Relaxed structures: amorphous Hf50Ge27Nb16Si7 oxide

A learned potential made each cell by melting and quenching, and DFT then relaxed it at 0 K.

A cell of the glass, with its volume free (Ge9Hf16Nb6O69Si2), relaxed in r2SCAN+rVV10:
102
Lattice="11.177 0 0 0 11.177 0 0 0 11.177" pbc="T T T"
Ge 7.367 9.368 0.016
Nb 6.113 3.802 0.083
O 5.743 8.673 0.095
O 0.242 9.096 0.441
O 4.585 11.055 0.678
O 7.41 5.328 0.802
O 1.932 6.63 0.79
Hf 0.841 5.005 0.885
O 10.143 3.997 1.069
O 1.892 1.033 1.214
O 10.447 6.426 1.197
Ge 1.647 8.306 1.237
O 8.3 10.047 1.343
Hf 9.88 8.353 1.509
O 6.039 3.434 1.829
Hf 8.951 5.299 2.119
Hf 3.417 0.327 2.218
O 2.898 9.154 2.245
O 1.69 4.238 2.436
O 8.257 7.211 2.483
O 7.71 1.648 2.816
O 0.451 8.074 2.797
O 10.758 0.569 2.918
O 4.442 1.916 2.901
Hf 8.856 0.019 3.175
O 5.58 8.754 3.218
O 9.429 9.196 3.418
O 7.804 4.349 3.512
Nb 6.446 2.746 3.627
Hf 3.007 3.268 3.636
O 3.673 6.828 3.625
O 2.091 1.354 3.681
Ge 3.912 8.637 3.71
O 4.815 4.247 3.921
O 9.991 5.695 3.948
Hf 7.363 8.245 3.925
Si 0.464 1.326 4.027
O 3.594 10.515 4.073
O 0.119 2.856 4.324
O 7.413 10.267 4.445
Hf 10.619 7.764 4.565
Ge 4.704 5.859 4.661
O 6.371 6.502 4.706
O 6.075 1.26 4.792
O 2.383 4.634 4.973
Hf 0.339 4.766 5.049
O 9.351 0.702 5.062
Hf 8.126 5.361 5.315
O 0.774 0.419 5.423
O 8.639 7.407 5.355
O 7.046 3.425 5.515
Hf 2.944 0.427 5.629
O 0.629 6.66 5.603
O 3.883 8.465 5.551
O 3.369 2.382 5.655
Nb 6.671 11.151 6.029
O 10.886 9.169 6.055
O 9.75 4.45 6.272
O 4.415 5.426 6.376
O 4.786 11.05 6.46
Nb 10.267 0.123 6.588
O 0.922 4.01 6.899
Hf 2.939 3.968 6.893
O 6.303 9.2 6.868
O 8.518 10.46 6.993
O 7.161 5.293 7.162
Nb 4.313 9.15 7.21
O 2.565 10.273 7.168
O 6.998 1.344 7.264
O 10.578 1.746 7.353
Nb 7.101 3.234 7.428
Si 11.047 8.692 7.65
Ge 10.503 3.533 7.659
O 4.418 7.573 8.134
O 9.686 7.978 8.104
Hf 7.922 8.842 8.13
Hf 5.415 5.824 8.222
O 11.067 10.289 8.213
O 2.868 2.479 8.29
O 8.75 3.137 8.347
O 5.558 3.627 8.302
O 1.215 8.182 8.348
O 3.387 4.98 8.778
O 6.965 7.231 8.913
Hf 1.881 9.965 9.123
O 4.092 10.049 9.12
O 10.988 3.884 9.285
O 7.58 10.083 9.632
Ge 3.119 3.459 9.694
O 1.64 0.597 9.769
O 8.887 5.291 9.883
O 5.882 5.488 10.197
Hf 9.404 3.361 10.422
Ge 7.616 6.32 10.389
O 7.442 2.726 10.631
O 4.387 3.128 10.835
Ge 4.355 9.672 10.839
O 10.469 1.689 10.945
O 1.724 3.372 10.879
O 2.691 9.033 10.895
Ge 1.002 1.596 11.017
O 8.376 7.869 11.082

A cell of the glass, with its volume free (Ge9Hf17Nb4O68Si3), relaxed in r2SCAN+rVV10:
101
Lattice="10.954 0 0 0 10.954 0 0 0 10.954" pbc="T T T"
Ge 5.196 4.762 0.185
O 2.547 10.075 0.247
O 8.608 7.79 0.265
O 4.195 3.3 0.365
O 1.597 4.507 0.553
O 9.448 4.343 0.745
O 7.711 10.189 0.706
O 10.267 0.651 0.754
O 0.389 9.466 1.281
O 8.417 2.295 1.416
Ge 2.785 3.503 1.359
O 4.587 0.193 1.523
Ge 6.78 1.538 1.498
O 7.352 5.746 1.503
O 4.784 5.78 1.509
O 6.061 8.309 1.529
O 2.21 1.867 1.652
Ge 2.09 9.28 1.773
O 6.173 3.062 2.221
Ge 10.271 10.601 2.241
O 2.624 7.748 2.29
Hf 8.169 4.172 2.441
Ge 3.345 0.825 2.597
Hf 7.218 9.595 2.779
O 6.909 0.58 2.942
O 9.23 9.37 2.888
O 3.299 4.104 2.983
O 9.633 5.621 3.01
Hf 5.858 6.636 2.974
O 2.385 10.398 3.106
O 7.718 7.576 3.505
O 10.693 0.618 3.591
O 4.131 1.693 3.842
O 6.546 4.89 3.824
O 0.408 7.829 3.808
O 5.429 8.694 3.796
Nb 9.587 7.162 3.912
Hf 5.216 3.353 4.021
O 4.038 6.552 4.108
O 8.938 3.264 4.206
Nb 2.328 7.245 4.224
O 1.333 2.732 4.429
Ge 2.365 4.066 4.533
O 1.516 5.57 4.704
O 7.396 9.889 4.942
Hf 10.687 1.798 5.191
O 6.459 2.397 5.288
Ge 6.228 8.574 5.341
Si 8.021 2.811 5.451
O 3.866 4.179 5.549
O 9.459 6.437 5.638
O 6.508 6.909 5.789
O 8.674 1.37 5.853
O 2.288 8.111 5.887
Hf 6.877 0.271 6.445
O 4.899 0.606 6.516
O 10.813 3.575 6.597
O 8.118 3.807 6.717
O 0.492 1.081 6.808
O 5.939 9.157 6.981
Hf 9.76 5.185 7.15
O 10.449 8.848 7.087
O 2.884 2.473 7.277
Hf 4.003 4.592 7.629
Hf 1.237 8.071 7.586
O 6 5.124 7.723
O 8.263 10.434 7.729
Ge 4.241 1.498 7.81
Hf 6.369 7.158 7.776
O 0.296 6.284 7.926
O 4.209 6.985 7.917
Hf 1.013 2.591 8.003
Si 9.235 9.172 8.078
O 6.859 1.432 8.165
O 8.263 7.886 8.218
O 5.007 3.03 8.416
O 2.151 4.537 8.396
Hf 7.082 3.494 8.546
O 8.54 5.078 8.775
O 1.472 9.606 8.753
O 3.748 0.597 9.207
O 10.883 3.865 9.373
O 2.139 7.114 9.505
Si 3.78 7.109 9.506
O 9.712 9.899 9.527
O 8.684 2.202 9.614
O 6.322 9.822 9.58
Hf 7.846 0.312 9.674
O 0.661 1.485 9.734
Nb 1.008 5.431 9.861
O 4.163 5.534 9.874
O 6.616 6.807 9.876
O 4.406 8.367 10.282
Hf 0.648 10.507 10.252
O 6.716 4.217 10.441
O 10.524 6.333 10.427
Hf 4.55 10.485 10.583
Hf 8.477 5.838 10.688
O 6.254 1.173 10.795
Hf 10.04 2.582 10.939
Nb 6.94 8.433 10.856

A cell of the glass, with its volume free (Ge9Hf16Nb6O69Si2), relaxed in r2SCAN+rVV10:
102
Lattice="11.0425 0 0 0 11.0425 0 0 0 11.0425" pbc="T T T"
Hf 6.468 4.512 0.018
O 2.05 4.682 0.055
Ge 3.665 5.275 0.119
Ge 6.222 1.529 0.175
O 3.671 6.982 0.222
O 7.924 0.761 0.324
O 4.387 2.135 0.368
O 0.969 8.007 0.439
O 1.76 1.554 0.478
O 7.941 9.295 0.588
O 9.209 6.683 0.924
Nb 7.621 7.54 1.007
O 4.723 4.646 1.344
O 6.6 2.953 1.374
Hf 10.009 4.783 1.418
O 5.88 0.642 1.835
O 6.85 5.829 1.813
O 10.727 2.924 2.041
Ge 0.573 7.59 2.055
Nb 1.456 2.084 2.174
O 0.354 5.865 2.246
Hf 7.429 10.553 2.199
Hf 4.71 2.528 2.355
O 3.186 0.934 2.513
O 2.688 3.37 2.673
O 8.911 0.758 2.802
O 8.668 4.247 2.78
O 10.206 8.444 2.791
O 6.981 8.499 2.761
Ge 5.629 5.727 3.042
O 4.351 6.921 2.997
O 1.824 8.015 3.252
Nb 8.861 2.526 3.472
O 5.255 4.146 3.659
O 1.068 0.921 3.848
O 6.668 10.584 4.209
Ge 2.993 0.91 4.302
O 4.581 1.894 4.348
Nb 3.098 7.248 4.409
O 7.36 2.213 4.531
O 6.484 6.393 4.505
Ge 10.12 8.287 4.538
O 10.169 2.601 4.839
O 3.448 10.394 4.842
O 3.03 5.484 4.897
Hf 6.456 8.547 4.902
Hf 3.949 3.71 5.235
O 8.48 8.449 5.222
O 10.804 6.908 5.28
O 4.451 8.255 5.371
O 10.696 9.697 5.422
O 2.482 2.288 5.492
Ge 7.067 0.72 5.551
Hf 10.962 0.683 5.63
O 8.768 4.687 5.693
O 8.825 0.429 5.856
O 2.072 7.82 6.139
O 5.777 3.911 6.195
Hf 7.034 5.42 6.235
O 1.708 0.185 6.59
Nb 10.201 3.838 6.58
Hf 2.914 9.614 6.579
O 6.835 9.915 6.551
O 0.408 5.09 6.829
O 6.505 7.292 6.865
O 6.217 1.35 7.036
O 0.143 2.239 7.001
Hf 8.915 9.658 7.014
O 3.554 3.757 7.228
Hf 0.482 7.138 7.197
Hf 2.209 2.154 7.592
O 10.442 10.88 7.633
O 9.86 8.05 7.713
O 4.148 10.185 7.929
Hf 5.311 3.333 8.165
O 9.226 3.978 8.234
O 6.568 5.154 8.246
Hf 5.976 10.703 8.35
O 1.403 8.978 8.424
O 3.996 7.397 8.634
O 3.965 1.803 8.69
Nb 5.793 7.105 8.704
O 8.106 10.773 8.711
O 1.483 3.546 8.801
Ge 0.523 10.479 8.89
O 6.366 8.792 9.021
O 1.685 0.723 9.085
O 1.27 6.293 9.074
Si 1.194 4.788 9.714
O 9.74 1.984 9.81
O 6.512 2.753 9.807
Si 9.47 3.553 9.767
O 4.716 4.72 9.814
Ge 9.037 0.378 10.056
Hf 2.458 8.082 10.14
O 5.483 0.21 10.215
O 10.471 10.412 10.297
Hf 3.325 0.723 10.377
O 10.744 4.46 10.382
O 6.688 6.641 10.529
O 3.029 9.841 10.656
O 8.491 4.183 10.907

A cell of the glass, with its volume free (Ge8Hf17Nb6O69Si2), relaxed in r2SCAN+rVV10:
102
Lattice="10.8315 0 0 0 10.8315 0 0 0 10.8315" pbc="T T T"
Hf 7.5 4.246 0.2
O 6.776 0.439 0.305
O 3.085 2.407 0.3
Hf 4.91 1.418 0.461
Hf 9.673 2.104 0.55
Ge 0.395 5.116 0.519
O 0.675 8.833 0.573
O 5.685 3.354 0.683
O 9.698 4.238 0.711
O 5.348 7.569 1.243
O 3.245 8.707 1.398
O 7.651 9.197 1.371
O 9.338 0.285 1.491
O 0.564 1.71 1.523
Hf 9.727 9.191 1.498
O 1.316 6.351 1.627
O 8.032 2.425 1.671
O 1.453 4.102 1.706
Hf 7.236 7.09 1.777
O 3.445 0.802 1.99
O 6.998 5.11 2.017
Ge 1.677 8.107 1.957
Hf 7.461 0.493 2.338
Nb 2.126 2.238 2.257
O 9.228 7.251 2.39
O 5.753 1.614 2.456
O 3.609 3.585 2.591
Hf 5.65 3.811 2.793
Nb 2.622 5.323 2.949
O 0.379 8.734 3.021
Hf 4.569 8.039 3.118
O 5.619 9.97 3.132
O 4.56 5.712 3.166
O 2.651 7.308 3.362
Hf 4.41 0.556 3.741
O 6.545 7.5 3.667
O 9.006 9.429 3.797
Ge 9.84 7.72 4.016
O 8.485 1.033 4.143
O 2.034 1.955 4.11
O 7.119 3.624 4.198
O 3.014 10.03 4.171
O 10.264 3.048 4.44
O 1.885 4.772 4.457
O 4.867 2.342 4.612
O 0.2 10.743 4.802
Si 9.413 10.682 4.796
O 0.09 6.68 4.895
Nb 8.53 3.043 5.187
O 4.615 7.928 5.291
O 8.673 7.366 5.402
Ge 1.737 10.112 5.362
Hf 1.087 3.199 5.619
Hf 6.698 7.884 5.68
O 8.953 4.66 6.041
O 1.865 8.482 6.017
O 6.531 9.882 5.992
Ge 4.371 2.473 6.265
O 8.965 10.528 6.321
O 2.896 3.288 6.533
Nb 10.019 6.141 6.613
Ge 3.429 7.979 6.592
O 7.859 2.169 6.747
O 2.141 0.245 6.759
O 4.613 0.83 6.861
O 0.085 1.996 6.912
O 0.644 4.825 7.012
O 6.22 6.464 7.046
O 5.534 3.469 7.122
O 3.292 6.346 7.247
Si 7.658 10.081 7.16
O 7.742 8.523 7.616
O 0.478 7.259 7.771
O 4.08 9.096 7.856
Hf 4.938 5.22 8.023
O 8.905 6.274 8.089
O 10.548 9.88 8.058
Nb 0.532 0.69 8.189
Nb 3.66 0.107 8.438
Hf 6.867 2.391 8.443
O 7.447 0.113 8.563
Hf 1.632 5.812 8.601
O 2.375 1.721 8.658
Hf 7.209 6.991 8.899
O 3.338 4.505 9.073
O 6.633 4.466 9.102
O 1.909 10.168 9.128
O 5.048 1.694 9.237
Hf 0.582 8.581 9.367
O 5.158 6.618 9.451
O 2.5 7.524 9.615
O 10.582 1.308 9.735
Ge 2.499 3.104 9.695
O 6.377 8.696 9.83
O 8.216 2.633 9.897
O 1.033 4.074 9.87
O 0.219 6.369 10.081
O 9.218 9.182 10.245
O 4.285 10.366 10.204
Ge 7.548 9.915 10.256
Hf 4.296 8.256 10.394
O 7.777 6.322 10.746

A cell of the glass, with its volume free (Ge9Hf16Nb4O66Si3), relaxed in r2SCAN+rVV10:
98
Lattice="10.9495 0 0 0 10.9495 0 0 0 10.9495" pbc="T T T"
O 2.705 7.371 0.047
Nb 8.385 4.97 0.21
Hf 0.962 6.579 0.222
O 10.22 0.142 0.259
O 8.099 6.751 0.281
Ge 7.662 8.503 0.342
O 7.112 10.372 0.319
O 5.042 0.808 0.57
Ge 4.347 7.659 0.68
O 10.264 5.079 1.034
Hf 8.668 0.486 1.327
O 6.114 8.325 1.256
O 3.049 2.871 1.443
O 1.45 10.536 1.388
O 8.842 9.104 1.525
O 4.538 6.158 1.568
O 3.836 9.093 1.742
O 1.911 5.36 1.768
O 7.615 4.471 1.885
Hf 10.827 9.151 1.858
Hf 5.561 10.263 1.881
O 0.192 7.208 2.002
O 0.485 3.006 2.476
Nb 0.206 4.822 2.646
Ge 2.614 10.199 2.633
O 8.86 2.157 2.663
O 7.236 0.018 2.864
O 3.998 0.306 2.947
O 5.94 2.402 2.884
O 10.053 10.815 2.894
Ge 7.469 3.176 3.031
Nb 3.364 5.844 3.035
Hf 4.004 2.402 3.108
O 1.602 9.052 3.555
Hf 10.758 1.536 3.693
O 4.169 4.387 3.701
O 5.756 9.176 3.913
O 1.544 0.535 3.963
O 3.869 7.28 4.031
O 9.898 4.817 4.059
O 1.467 5.732 4.15
Ge 7.042 10.251 4.455
O 10.312 7.662 4.718
O 7.587 3.678 4.752
O 3.392 2.254 5.001
O 8.226 9.124 5.003
O 0.685 3.072 5.116
O 9.579 1.675 5.396
Ge 0.541 6.545 5.385
Hf 5.401 7.583 5.355
Hf 1.637 10.014 5.411
O 6.687 6.055 5.494
O 6.519 0.545 5.553
Si 9.583 8.72 5.728
O 3.539 10.09 5.656
Hf 9.698 3.724 5.76
O 10.505 10.08 5.882
Si 6.809 4.536 5.98
Ge 2.028 2.421 6.058
O 1.608 7.789 6.151
O 1.342 0.858 6.619
O 5.424 3.977 6.597
O 10.808 5.384 6.553
O 4.101 6.752 6.613
O 5.876 8.952 6.652
Hf 5.076 10.737 6.68
O 8.034 4.171 7.054
Hf 10.22 0.812 7.227
O 9.513 8.077 7.181
Si 2.748 7.227 7.298
O 2.363 3.494 7.441
O 3.965 1.399 7.483
O 10.381 2.931 7.628
Nb 4.408 3.068 7.974
O 2.976 8.682 8.01
O 1.994 6.087 8.097
O 8.546 1.052 8.206
Hf 0.499 4.733 8.517
O 6.151 2.343 8.623
O 10.948 10.313 8.601
Hf 8.272 2.974 8.837
O 5.288 10.474 8.757
Hf 10.078 8.44 9.053
Ge 4.025 9.288 9.272
O 10.751 6.52 9.395
O 9.656 4.168 9.705
O 8.288 8.755 9.663
O 3.912 3.427 9.752
O 7.173 4.397 9.922
O 5.001 8.049 10.003
Hf 6.268 0.858 10.062
O 1.507 1.856 10.142
O 2.933 10.266 10.13
O 1.499 4.569 10.293
Hf 1.071 10.89 10.319
O 7.915 1.874 10.766
Ge 2.479 3.159 10.78
O 0.288 8.669 10.795

A cell of the glass, with its volume free (Ge9Hf16Nb6O69Si2), relaxed in r2SCAN+rVV10:
102
Lattice="11.1121 0 0 0 11.1121 0 0 0 11.1121" pbc="T T T"
Hf 4.533 9.879 0.001
O 2.213 5.627 0.055
O 0.445 10.651 0.1
Hf 1.312 7.49 0.335
O 10.485 7.981 0.324
O 8.764 9.838 0.313
O 5.035 5.607 0.403
O 7.911 7.025 0.397
O 2.89 0.075 0.529
O 1.478 2.611 0.567
O 3.674 3.356 1.247
Si 1.575 10.595 1.258
Nb 8.692 8.384 1.43
O 10.046 1.801 1.451
Hf 1.778 4.237 1.863
Ge 4.922 4.615 1.88
O 0.793 6.118 1.895
O 1.69 9.01 1.874
O 4.662 9.958 2.067
O 6.122 3.44 2.41
O 1.103 0.364 2.482
O 10.861 3.968 2.589
O 7.272 8.854 2.552
O 3.369 5.176 2.796
O 8.514 5.963 2.778
O 10.011 8.075 2.847
Si 10.036 2.57 2.922
O 5.635 5.92 3.079
Nb 10.328 6.225 3.087
O 8.518 2.7 3.413
O 6.268 0.692 3.567
O 3.598 1.249 3.573
O 3.676 7.816 3.597
Ge 2.132 8.602 3.626
Nb 4.569 10.815 3.667
O 8.947 11.074 3.753
O 1.941 3.182 4.028
O 10.817 1.764 4.134
Nb 6.691 2.6 4.052
Ge 4.113 6.198 4.141
Hf 1.694 1.058 4.222
O 1.004 7.441 4.231
Hf 7.475 9.935 4.229
O 2.647 10.148 4.302
Hf 7.235 6.292 4.377
O 5.025 3.306 4.817
O 10.274 5.699 4.826
O 7.961 8.072 4.938
O 7.531 4.388 5.063
O 5.533 9.861 5.102
O 2.822 5.6 5.344
O 5.362 6.472 5.413
O 0.214 10.122 5.383
Hf 9.85 0.373 5.47
Ge 2.214 3.903 5.624
O 6.84 1.934 5.918
Hf 0.714 6.381 5.969
O 8.315 10.247 6.123
O 1.352 1.24 6.257
O 4.147 0.54 6.5
O 10.377 7.69 6.537
O 0.86 4.492 6.552
O 7.637 6.383 6.633
Hf 5.154 2.643 6.71
O 3.129 2.975 6.789
Ge 7.63 4.638 6.842
Ge 0.45 9.212 6.891
O 9.591 1.595 6.95
O 1.638 7.848 7.049
Hf 8.545 8.436 6.99
O 4.125 8.291 7.164
Hf 5.247 9.973 7.196
O 5.907 4.432 7.348
Hf 5.449 6.714 7.474
O 6.546 8.444 7.457
Nb 2.555 0.92 7.628
O 1.826 10.22 7.717
O 8.875 4.133 7.86
O 10.231 9.777 7.911
O 6.569 10.955 8.356
O 4.491 1.775 8.648
Hf 9.087 2.296 8.647
Hf 2.801 8.49 8.727
O 3.764 6.528 8.899
O 4.025 10.131 9.013
O 6.485 6.334 9.148
O 8.62 8.29 9.124
O 1.902 1.487 9.326
Ge 6.004 1.103 9.381
O 7.226 2.309 9.354
O 0.903 8.313 9.578
O 9.878 0.607 9.744
O 3.676 3.807 9.715
O 10.421 3.081 9.987
Ge 7.21 7.621 10.014
Hf 10.202 9.514 9.974
Ge 3.774 5.418 10.293
O 6.078 8.852 10.542
Hf 3.37 2.123 10.713
O 3.123 8.397 10.843
O 5.18 0.813 10.919
Nb 10.988 1.655 10.963
